Relaxed structures from a DFT study of these cases:
- a Si dangling bond (backed by two Si and one O) with added H near the interface of Al2O3 on Si(001)
- a Si dangling bond (backed by two Si and one O) near the interface of Al2O3 on Si(001)

They can include metastable forms and reference structures, such as a clean host or a free molecule. Learned potentials proposed many of the starting structures, and made any amorphous part.

A periodic cell (Al54H4O93Si104, charge -2), relaxed in r2SCAN:
255
Lattice="10.8885 0 0 0 10.8885 0 0.0498 0.3116 31.9149" pbc="T T T"
O 4.086 7.121 0.062
Si 8.397 2.578 0.527
Si 0.257 5.38 0.49
Si 5.149 5.956 0.54
Si 6.052 10.44 0.487
Si 2.611 3.283 0.612
Si 7.785 8.792 0.63
Si 10.722 0.455 0.668
Si 3.098 8.291 0.671
Si 6.898 1.358 1.831
Si 9.63 4.161 1.825
Si 1.436 7.002 1.78
Si 6.852 7.005 1.833
Si 1.467 1.629 1.87
Si 9.534 9.726 1.882
Si 4.121 4.387 1.969
Si 4.35 9.707 1.982
Si 5.533 2.862 3.12
Si 8.264 5.603 3.119
Si 2.868 0.215 3.168
Si 0.067 8.335 3.153
Si 8.233 0.156 3.34
Si 0.054 2.876 3.288
Si 2.726 5.688 3.301
Si 5.572 8.294 3.365
Si 6.898 4.238 4.513
Si 9.595 6.968 4.549
Si 1.457 9.718 4.516
Si 4.175 1.563 4.581
Si 1.409 4.271 4.639
Si 9.602 1.522 4.665
Si 4.134 6.98 4.668
Si 6.909 9.669 4.709
Si 0.103 0.145 5.949
Si 5.529 5.575 5.93
Si 5.505 0.183 5.979
Si 2.796 2.896 5.958
Si 8.224 2.911 5.961
Si 0.047 5.63 5.972
Si 8.276 8.294 5.999
Si 2.774 8.37 5.96
Si 1.442 1.516 7.321
Si 6.879 1.539 7.337
Si 4.164 4.245 7.31
Si 9.585 4.259 7.335
Si 6.88 6.934 7.322
Si 1.432 6.986 7.325
Si 4.135 9.707 7.336
Si 9.638 9.684 7.325
Si 2.778 0.157 8.701
Si 8.261 0.158 8.671
Si 0.061 2.872 8.678
Si 5.505 2.896 8.687
Si 2.806 5.609 8.664
Si 8.232 5.603 8.705
Si 0.084 8.339 8.7
Si 5.51 8.316 8.67
Si 4.144 1.52 10.035
Si 1.437 4.245 10.025
Si 9.591 6.993 10.046
Si 6.896 9.678 10.028
Si 9.594 1.512 10.082
Si 6.876 4.241 10.064
Si 4.16 6.949 10.06
Si 1.422 9.691 10.092
Si 5.547 0.184 11.351
Si 2.765 2.857 11.376
Si 8.198 2.861 11.428
Si 0.07 5.622 11.355
Si 5.558 5.621 11.429
Si 2.784 8.299 11.407
Si 8.232 8.329 11.426
Si 0.05 0.151 11.466
Si 4.184 4.183 12.685
Si 9.56 4.298 12.694
Si 4.208 9.691 12.662
Si 1.428 1.525 12.805
Si 6.856 1.485 12.829
Si 1.406 6.935 12.772
Si 6.93 6.966 12.845
Si 9.54 9.689 12.845
Si 10.86 2.946 14.041
Si 2.841 5.521 13.992
Si 2.878 10.993 14.042
Si 10.898 8.275 14.15
Si 5.549 8.419 14.088
Si 5.471 2.857 14.158
Si 8.294 5.571 14.215
Si 8.167 0.154 14.27
Si 4.168 6.97 15.252
Si 1.458 4.196 15.352
Si 1.464 9.671 15.352
Si 9.511 1.665 15.518
Si 6.852 4.192 15.532
Si 4.108 1.474 15.553
Si 9.61 6.946 15.675
Si 6.778 9.687 15.709
Si 0.484 0.604 16.386
Si 2.164 2.286 16.55
Si 5.706 5.901 16.634
Si 2.688 8.132 16.604
Si 0.531 5.81 16.738
Si 7.967 2.723 17.044
Si 7.979 8.099 17.016
Si 5.595 0.432 17.083
O 1.587 7.016 17.165
O 6.856 6.908 17.3
O 6.966 1.384 17.52
H 0.175 0.312 17.821
H 4.918 5.352 17.757
O 3.596 8.712 17.8
O 2.171 2.362 18.223
O 0.433 5.042 18.191
O 8.516 8.745 18.396
O 8.3 3.326 18.488
O 5.192 0.375 18.735
Al 1.594 0.842 19.249
Al 1.036 3.617 19.231
O 1.487 10.014 19.292
Al 7.009 0.878 19.406
Al 3.719 8.254 19.455
O 8.77 0.592 19.604
O 2.473 4.652 19.621
O 5.418 7.592 19.624
O 0.33 2.038 19.685
Al 1.143 6.035 19.744
O 5.386 4.683 19.845
O 7.91 5.585 19.876
Al 8.635 9.615 19.933
O 2.239 7.458 20.007
Al 6.246 6.129 20.052
O 10.679 7.197 20.097
Al 7.646 3.751 20.157
O 6.577 2.284 20.329
O 6.901 10.148 20.324
Al 4.42 0.21 20.414
Al 0.845 8.766 20.359
O 2.871 1.049 20.492
Al 9.82 1.578 20.629
Al 3.878 4.405 20.597
O 0.224 4.675 20.553
Al 9.122 6.595 20.718
O 4.271 9.399 20.692
O 10.156 9.608 20.81
Al 6.007 8.704 20.97
O 8.072 8.077 21.092
O 9.07 3.108 21.181
O 4.11 3.007 21.651
O 6.11 6.579 21.805
O 5.224 0.715 21.925
Al 2.75 1.904 22.043
O 3.399 5.471 22.028
O 10.582 0.905 22.05
Al 5.839 2.49 22.088
O 6.93 4.035 22.075
O 1.357 9.181 22.12
Al 10.458 4.39 22.152
O 9.088 5.66 22.255
O 1.483 3.134 22.355
Al 10.616 10.007 22.523
O 6.197 9.115 22.736
Al 4.654 6.433 22.766
O 7.367 1.646 22.918
Al 8.196 8.41 22.895
Al 6.663 10.909 22.898
Al 8.319 3.102 22.995
Al 2.175 4.622 23.014
O 0.719 5.582 23.068
Al 7.213 5.552 23.122
O 3.972 7.93 23.249
O 9.984 8.272 23.187
O 8.342 10.186 23.234
O 2.104 0.881 23.305
Al 2.416 8.725 23.406
Al 0.383 1.752 23.543
O 10.059 3.137 23.472
O 5.328 2.744 23.992
O 5.482 5.548 24.008
Al 10.889 6.959 23.961
O 7.634 7.133 23.983
O 7.951 4.334 24.341
Al 4.962 9.167 24.264
O 10.708 10.8 24.25
O 2.995 4.06 24.443
O 5.757 10.805 24.503
O 1.458 7.811 24.586
O 3.204 9.754 24.66
Al 4.744 4.199 24.765
Al 9.087 10.485 24.835
Al 2.157 0.403 25.061
Al 5.093 1.408 25.081
O 1.016 2 25.321
O 10.23 6.146 25.372
O 3.451 1.508 25.593
Al 8.846 5.078 25.627
O 5.641 8.256 25.649
Al 7.347 7.68 25.671
O 8.502 9.055 25.697
Al 2.286 3.116 25.887
O 8.521 0.628 26.17
Al 1.951 8.38 26.231
O 1.434 10.173 26.421
O 4.496 4.401 26.536
O 1.792 4.9 26.487
O 7.687 6.101 26.477
O 5.847 2.02 26.58
O 3.401 7.375 26.841
O 9.86 4.272 26.878
Al 0.284 5.703 26.943
Al 7.337 1.387 27.188
Al 3.267 5.615 27.166
O 0.722 7.5 27.183
Al 5.109 8.088 27.429
Al 8.194 9.759 27.364
O 2.831 2.803 27.613
Al 4.689 2.868 27.695
O 7.198 8.3 27.656
Al 0.411 10.869 27.718
O 9.917 9.74 27.939
Al 9.678 2.997 28.026
O 7.962 2.663 28.184
Al 7.556 6.615 28.201
O 7.033 10.897 28.217
O 10.58 1.512 28.342
O 5.626 6.565 28.334
O 4.65 9.438 28.367
Al 10.605 8.149 28.49
O 9.342 6.97 28.612
O 4.432 1.368 28.847
O 0.509 5.366 28.787
Al 2.689 1.625 28.901
O 1.798 10.999 28.896
O 5.579 3.787 28.969
O 3.25 5.257 28.997
Al 5.424 10.76 29.127
O 7.932 5.223 29.294
Al 7.252 3.638 29.531
Al 4.979 5.395 29.463
Al 9.742 5.469 29.629
O 9.947 3.555 29.694
Al 1.753 4.536 29.703
O 0.613 8.612 29.837
O 1.628 2.72 29.895
Al 10.843 2.049 30.161
Al 1.452 9.974 30.333
O 5.741 10.893 30.834
O 0.423 0.422 31.017
O 7.554 3.152 31.136
O 5.561 5.539 31.062
O 10.253 6.084 31.172
H 8.254 8.714 31.161
H 3.494 3.031 31.428
O 2.694 9.627 31.428
O 1.614 4.725 31.591
O 9.795 1.972 31.82

A periodic cell (Al54H4O93Si104, charge -1, net moment 1 μB), relaxed in r2SCAN:
255
Lattice="10.8885 0 0 0 10.8885 0 0.0498 0.3116 31.9149" pbc="T T T"
O 4.085 7.125 0.064
Si 8.396 2.578 0.52
Si 0.263 5.375 0.48
Si 5.148 5.957 0.53
Si 6.049 10.44 0.481
Si 2.617 3.27 0.597
Si 7.782 8.788 0.62
Si 10.719 0.446 0.656
Si 3.096 8.294 0.667
Si 6.895 1.358 1.825
Si 9.634 4.157 1.821
Si 1.438 7 1.774
Si 6.852 7.002 1.824
Si 1.462 1.62 1.865
Si 9.53 9.718 1.874
Si 4.117 4.389 1.961
Si 4.35 9.707 1.979
Si 5.529 2.861 3.114
Si 8.266 5.602 3.112
Si 0.067 8.331 3.147
Si 2.87 0.214 3.166
Si 8.233 0.155 3.331
Si 0.054 2.872 3.287
Si 2.725 5.687 3.297
Si 5.574 8.291 3.357
Si 6.896 4.239 4.501
Si 9.593 6.968 4.541
Si 1.455 9.716 4.506
Si 4.176 1.563 4.575
Si 1.408 4.27 4.632
Si 9.6 1.518 4.657
Si 4.135 6.98 4.658
Si 6.909 9.667 4.697
Si 0.101 0.144 5.94
Si 8.223 2.909 5.95
Si 5.528 5.577 5.92
Si 2.775 8.37 5.95
Si 5.506 0.182 5.969
Si 2.797 2.895 5.951
Si 0.044 5.631 5.963
Si 8.276 8.295 5.991
Si 1.441 1.515 7.313
Si 6.879 1.538 7.328
Si 4.165 4.246 7.302
Si 9.581 4.261 7.324
Si 6.878 6.935 7.314
Si 1.43 6.988 7.315
Si 4.135 9.707 7.326
Si 9.636 9.684 7.318
Si 2.779 0.157 8.693
Si 8.261 0.159 8.664
Si 0.057 2.872 8.668
Si 5.504 2.897 8.679
Si 2.806 5.611 8.656
Si 8.23 5.603 8.697
Si 0.083 8.339 8.693
Si 5.507 8.318 8.663
Si 4.143 1.523 10.024
Si 1.433 4.247 10.011
Si 9.59 6.992 10.037
Si 6.893 9.681 10.019
Si 9.591 1.514 10.073
Si 6.873 4.242 10.056
Si 4.158 6.952 10.053
Si 1.421 9.691 10.082
Si 5.543 0.185 11.348
Si 2.766 2.86 11.369
Si 8.197 2.863 11.425
Si 0.067 5.622 11.351
Si 5.555 5.621 11.426
Si 2.783 8.302 11.405
Si 8.231 8.329 11.421
Si 0.047 0.149 11.46
Si 4.182 4.184 12.684
Si 9.56 4.298 12.693
Si 4.205 9.694 12.662
Si 1.425 1.526 12.794
Si 6.851 1.487 12.825
Si 1.404 6.937 12.767
Si 6.926 6.969 12.841
Si 9.538 9.689 12.84
Si 10.857 2.944 14.045
Si 2.839 5.522 13.997
Si 2.874 10.998 14.048
Si 5.546 8.422 14.092
Si 5.467 2.862 14.161
Si 8.29 5.572 14.218
Si 10.895 8.277 14.152
Si 8.164 0.151 14.268
Si 4.166 6.973 15.255
Si 1.454 4.196 15.355
Si 1.456 9.676 15.354
Si 9.508 1.662 15.517
Si 6.848 4.194 15.536
Si 4.107 1.478 15.559
Si 9.609 6.947 15.675
Si 6.775 9.688 15.713
Si 0.473 0.603 16.398
Si 2.161 2.288 16.567
Si 5.702 5.902 16.642
Si 2.686 8.138 16.61
Si 0.528 5.809 16.746
Si 7.98 8.102 17.02
Si 5.591 0.434 17.097
Si 7.965 2.722 17.054
O 1.583 7.019 17.15
O 6.859 6.908 17.287
O 6.964 1.383 17.519
H 0.16 0.31 17.827
H 4.916 5.353 17.765
O 3.599 8.713 17.801
O 2.172 2.358 18.233
O 0.435 5.041 18.192
O 8.523 8.748 18.392
O 8.306 3.329 18.49
O 5.185 0.378 18.739
Al 1.596 0.843 19.273
Al 1.026 3.621 19.25
O 1.485 10.018 19.283
Al 7.011 0.875 19.42
Al 3.728 8.249 19.458
O 8.771 0.592 19.607
O 2.464 4.651 19.633
O 5.426 7.591 19.617
O 0.326 2.037 19.689
O 5.375 4.688 19.843
Al 1.143 6.038 19.76
O 7.91 5.584 19.88
Al 8.638 9.612 19.937
O 2.241 7.46 20.001
Al 6.245 6.125 20.063
O 10.681 7.202 20.099
Al 7.655 3.75 20.169
O 6.58 2.288 20.329
O 6.901 10.141 20.314
Al 4.418 0.206 20.428
Al 0.847 8.771 20.36
O 2.87 1.047 20.509
Al 9.82 1.573 20.64
Al 3.875 4.408 20.607
O 0.206 4.683 20.552
Al 9.127 6.588 20.726
O 4.274 9.394 20.695
O 10.16 9.613 20.81
Al 6.014 8.699 20.974
O 8.077 8.077 21.092
O 9.075 3.104 21.189
O 4.111 3.008 21.655
O 6.11 6.587 21.808
O 5.234 0.714 21.927
O 3.401 5.477 22.033
O 10.589 0.903 22.056
Al 2.743 1.918 22.053
Al 5.841 2.491 22.093
O 6.933 4.037 22.075
O 1.362 9.186 22.12
Al 10.467 4.383 22.163
O 1.479 3.154 22.342
O 9.09 5.655 22.262
Al 10.617 10.005 22.527
O 6.203 9.117 22.738
Al 4.656 6.437 22.774
O 7.37 1.648 22.921
Al 8.197 8.411 22.897
Al 6.668 10.911 22.907
Al 8.322 3.104 23.002
Al 2.177 4.63 23.02
O 0.721 5.589 23.069
Al 7.217 5.553 23.127
O 9.987 8.275 23.187
O 8.347 10.188 23.236
O 2.101 0.899 23.317
O 3.975 7.934 23.254
Al 2.42 8.729 23.408
O 10.062 3.132 23.483
Al 0.373 1.739 23.563
O 5.329 2.743 23.993
O 5.485 5.546 24.01
Al 10.891 6.963 23.964
O 7.637 7.135 23.985
O 7.952 4.333 24.345
Al 4.966 9.17 24.267
O 10.707 10.803 24.255
O 2.994 4.057 24.445
O 5.763 10.806 24.509
O 1.46 7.816 24.588
O 3.211 9.764 24.655
Al 4.745 4.198 24.766
Al 9.087 10.484 24.839
Al 2.167 0.406 25.069
Al 5.097 1.409 25.085
O 1.015 1.996 25.34
O 10.232 6.148 25.373
O 3.457 1.514 25.605
Al 8.847 5.081 25.628
Al 7.349 7.681 25.672
O 5.644 8.259 25.652
O 8.505 9.054 25.702
Al 2.286 3.118 25.894
O 8.528 0.627 26.178
Al 1.952 8.377 26.235
O 1.44 10.17 26.421
O 4.494 4.399 26.538
O 1.793 4.901 26.49
O 7.689 6.103 26.479
O 5.852 2.022 26.583
O 3.403 7.376 26.842
O 9.859 4.276 26.883
Al 0.284 5.704 26.942
Al 7.34 1.385 27.19
Al 3.269 5.617 27.165
O 0.724 7.499 27.189
Al 5.111 8.089 27.43
Al 8.198 9.758 27.368
O 2.827 2.809 27.625
Al 4.688 2.866 27.694
O 7.199 8.302 27.663
Al 0.41 10.872 27.706
O 9.922 9.741 27.946
Al 9.679 2.997 28.023
O 7.965 2.66 28.188
Al 7.557 6.616 28.201
O 7.035 10.896 28.22
O 10.585 1.515 28.34
O 5.627 6.563 28.333
O 4.647 9.433 28.375
Al 10.607 8.149 28.496
O 9.343 6.97 28.618
O 4.432 1.364 28.846
O 0.509 5.361 28.79
Al 2.69 1.618 28.899
O 1.794 10.995 28.894
O 5.578 3.783 28.971
O 3.251 5.257 29
Al 5.425 10.758 29.121
O 7.932 5.222 29.296
Al 7.252 3.636 29.527
Al 4.981 5.393 29.456
Al 9.741 5.467 29.625
O 9.948 3.55 29.698
Al 1.756 4.526 29.689
O 1.633 2.713 29.907
O 0.613 8.596 29.852
Al 10.845 2.044 30.15
Al 1.45 9.967 30.324
O 5.74 10.893 30.833
O 0.415 0.415 31.011
O 7.549 3.157 31.138
O 5.557 5.536 31.06
O 10.251 6.077 31.174
H 8.251 8.715 31.152
H 3.511 3.007 31.43
O 2.682 9.639 31.44
O 1.619 4.713 31.6
O 9.791 1.966 31.83

A periodic cell (Al54H4O93Si104), relaxed in HSE06:
255
Lattice="10.8885 0 0 0 10.8885 0 0.0498 0.3116 31.9149" pbc="T T T"
O 4.07 7.128 0.097
Si 8.393 2.581 0.519
Si 0.267 5.359 0.475
Si 5.137 5.959 0.529
Si 6.038 10.438 0.489
Si 2.608 3.257 0.6
Si 7.771 8.789 0.642
Si 10.709 0.449 0.65
Si 3.077 8.292 0.687
Si 6.887 1.359 1.827
Si 9.632 4.157 1.831
Si 1.43 6.989 1.788
Si 6.839 7.001 1.833
Si 1.446 1.617 1.884
Si 9.52 9.721 1.887
Si 4.107 4.391 1.964
Si 4.34 9.706 1.986
Si 5.524 2.863 3.12
Si 8.26 5.607 3.119
Si 2.868 0.214 3.181
Si 0.06 8.331 3.155
Si 8.227 0.162 3.338
Si 0.047 2.876 3.307
Si 2.722 5.685 3.311
Si 5.567 8.292 3.36
Si 6.889 4.241 4.501
Si 9.587 6.974 4.544
Si 1.449 9.714 4.509
Si 4.176 1.568 4.578
Si 1.404 4.27 4.639
Si 9.593 1.522 4.664
Si 4.133 6.986 4.66
Si 6.903 9.667 4.694
Si 0.1 0.146 5.94
Si 5.527 5.582 5.921
Si 5.51 0.184 5.969
Si 2.797 2.899 5.954
Si 8.216 2.916 5.952
Si 0.043 5.637 5.963
Si 8.271 8.303 5.992
Si 2.774 8.375 5.954
Si 1.438 1.519 7.314
Si 6.875 1.544 7.33
Si 4.167 4.25 7.303
Si 9.579 4.267 7.324
Si 6.873 6.943 7.316
Si 1.425 6.997 7.317
Si 4.137 9.711 7.327
Si 9.636 9.688 7.319
Si 2.779 0.163 8.694
Si 8.262 0.167 8.665
Si 0.056 2.881 8.665
Si 5.505 2.904 8.68
Si 2.808 5.619 8.654
Si 8.23 5.61 8.698
Si 0.082 8.347 8.694
Si 5.509 8.327 8.664
Si 4.146 1.531 10.02
Si 1.432 4.252 10.003
Si 4.162 6.962 10.048
Si 9.593 7 10.033
Si 6.895 9.687 10.016
Si 9.595 1.524 10.068
Si 6.872 4.247 10.053
Si 1.421 9.695 10.079
Si 5.548 0.193 11.345
Si 0.072 5.629 11.347
Si 2.768 2.869 11.368
Si 8.2 2.873 11.422
Si 5.557 5.63 11.425
Si 2.787 8.311 11.405
Si 8.236 8.337 11.42
Si 0.053 0.157 11.458
Si 4.184 4.194 12.681
Si 9.566 4.306 12.687
Si 4.21 9.704 12.658
Si 1.426 1.537 12.794
Si 6.85 1.5 12.821
Si 1.406 6.946 12.764
Si 6.927 6.981 12.838
Si 9.544 9.698 12.835
Si 10.858 2.953 14.042
Si 2.841 5.531 13.997
Si 2.883 11.013 14.044
Si 10.901 8.287 14.146
Si 5.55 8.434 14.089
Si 5.471 2.878 14.157
Si 8.298 5.584 14.209
Si 8.168 0.16 14.257
Si 1.454 4.201 15.348
Si 4.177 6.976 15.251
Si 1.47 9.682 15.341
Si 9.514 1.666 15.505
Si 6.861 4.204 15.525
Si 4.116 1.493 15.553
Si 9.618 6.957 15.666
Si 6.784 9.701 15.702
Si 0.483 0.609 16.379
Si 2.162 2.295 16.56
Si 5.72 5.911 16.637
Si 2.695 8.141 16.602
Si 0.532 5.814 16.746
Si 7.973 2.728 17.047
Si 7.993 8.118 17.009
Si 5.609 0.449 17.09
O 1.582 7.03 17.109
O 6.872 6.93 17.255
O 6.98 1.39 17.5
H 0.166 0.309 17.804
H 4.952 5.353 17.766
O 3.599 8.703 17.799
O 2.158 2.361 18.219
O 0.453 5.054 18.191
O 8.533 8.766 18.375
O 8.309 3.339 18.476
O 5.202 0.39 18.721
Al 1.6 0.851 19.285
Al 1.026 3.627 19.259
O 1.47 10.031 19.286
Al 7.024 0.881 19.419
Al 3.727 8.248 19.459
O 8.778 0.594 19.606
O 5.421 7.583 19.64
O 0.331 2.04 19.689
O 2.458 4.65 19.653
O 5.356 4.7 19.842
Al 1.139 6.039 19.775
O 7.903 5.581 19.884
Al 8.64 9.611 19.933
O 2.232 7.467 19.991
Al 6.241 6.119 20.095
O 10.678 7.199 20.106
Al 7.666 3.75 20.167
O 6.584 2.296 20.317
O 6.906 10.144 20.297
Al 4.434 0.22 20.414
Al 0.843 8.775 20.361
O 2.886 1.059 20.499
O 0.197 4.681 20.55
Al 9.826 1.57 20.642
Al 3.871 4.411 20.623
Al 9.123 6.588 20.73
O 4.28 9.411 20.671
O 10.155 9.609 20.814
Al 6.012 8.716 20.964
O 8.071 8.076 21.086
O 9.075 3.098 21.182
O 4.118 3.009 21.663
O 6.116 6.572 21.83
O 5.246 0.719 21.912
O 3.402 5.478 22.049
O 10.596 0.897 22.052
Al 2.755 1.915 22.054
Al 5.849 2.492 22.09
O 6.937 4.035 22.074
O 1.358 9.178 22.122
Al 10.466 4.389 22.164
O 1.49 3.147 22.348
O 9.091 5.655 22.261
Al 10.617 10.002 22.529
O 6.2 9.122 22.728
Al 4.66 6.436 22.789
O 7.37 1.649 22.918
Al 8.193 8.41 22.892
Al 6.666 10.913 22.906
Al 8.325 3.105 22.994
Al 2.177 4.624 23.027
Al 7.216 5.549 23.131
O 0.722 5.585 23.067
O 9.982 8.274 23.191
O 8.339 10.185 23.239
O 2.109 0.892 23.312
O 3.977 7.939 23.254
Al 2.417 8.727 23.41
O 10.066 3.128 23.469
Al 0.383 1.739 23.552
O 5.331 2.741 23.999
O 5.484 5.542 24.024
Al 10.891 6.961 23.959
O 7.636 7.135 23.984
O 7.964 4.335 24.341
Al 4.963 9.17 24.266
O 10.703 10.804 24.252
O 2.993 4.059 24.455
O 5.75 10.807 24.498
O 1.46 7.811 24.588
O 3.204 9.756 24.662
Al 4.743 4.192 24.768
Al 9.088 10.47 24.837
Al 2.166 0.407 25.064
Al 5.096 1.408 25.085
O 1.025 1.991 25.332
O 10.247 6.14 25.373
O 3.458 1.512 25.608
Al 8.856 5.085 25.623
Al 7.35 7.681 25.669
O 5.646 8.266 25.655
O 8.513 9.042 25.701
Al 2.297 3.108 25.894
O 8.519 0.596 26.191
Al 1.958 8.373 26.23
O 1.446 10.168 26.425
O 4.493 4.387 26.543
O 1.798 4.888 26.506
O 7.701 6.107 26.474
O 5.853 2.008 26.589
O 3.408 7.369 26.846
O 9.859 4.281 26.888
Al 0.291 5.701 26.939
Al 7.338 1.371 27.198
Al 3.273 5.61 27.165
O 0.734 7.492 27.193
Al 5.119 8.085 27.432
Al 8.203 9.758 27.357
O 2.833 2.8 27.632
Al 4.693 2.858 27.695
O 7.207 8.299 27.659
Al 0.414 10.865 27.703
O 9.927 9.738 27.943
Al 9.683 2.995 28.02
O 7.974 2.646 28.192
Al 7.568 6.614 28.192
O 7.04 10.888 28.234
O 10.6 1.516 28.333
O 5.641 6.558 28.331
O 4.661 9.416 28.397
Al 10.61 8.147 28.488
O 9.35 6.966 28.625
O 0.513 5.353 28.796
O 4.437 1.354 28.855
Al 2.699 1.607 28.897
O 1.788 10.994 28.907
O 5.588 3.774 28.976
O 3.26 5.249 29.004
Al 5.434 10.748 29.126
O 7.942 5.216 29.289
Al 4.993 5.387 29.446
Al 7.264 3.632 29.521
Al 9.748 5.462 29.617
O 9.955 3.535 29.7
Al 1.765 4.512 29.672
O 1.651 2.707 29.918
O 0.6 8.599 29.853
Al 10.862 2.038 30.129
Al 1.437 9.962 30.326
O 5.74 10.885 30.846
O 0.404 0.42 31.017
O 7.552 3.173 31.145
O 5.538 5.546 31.061
O 10.251 6.056 31.18
H 8.25 8.722 31.18
H 3.51 2.961 31.464
O 2.633 9.638 31.482
O 1.619 4.693 31.62
O 9.784 1.968 31.859
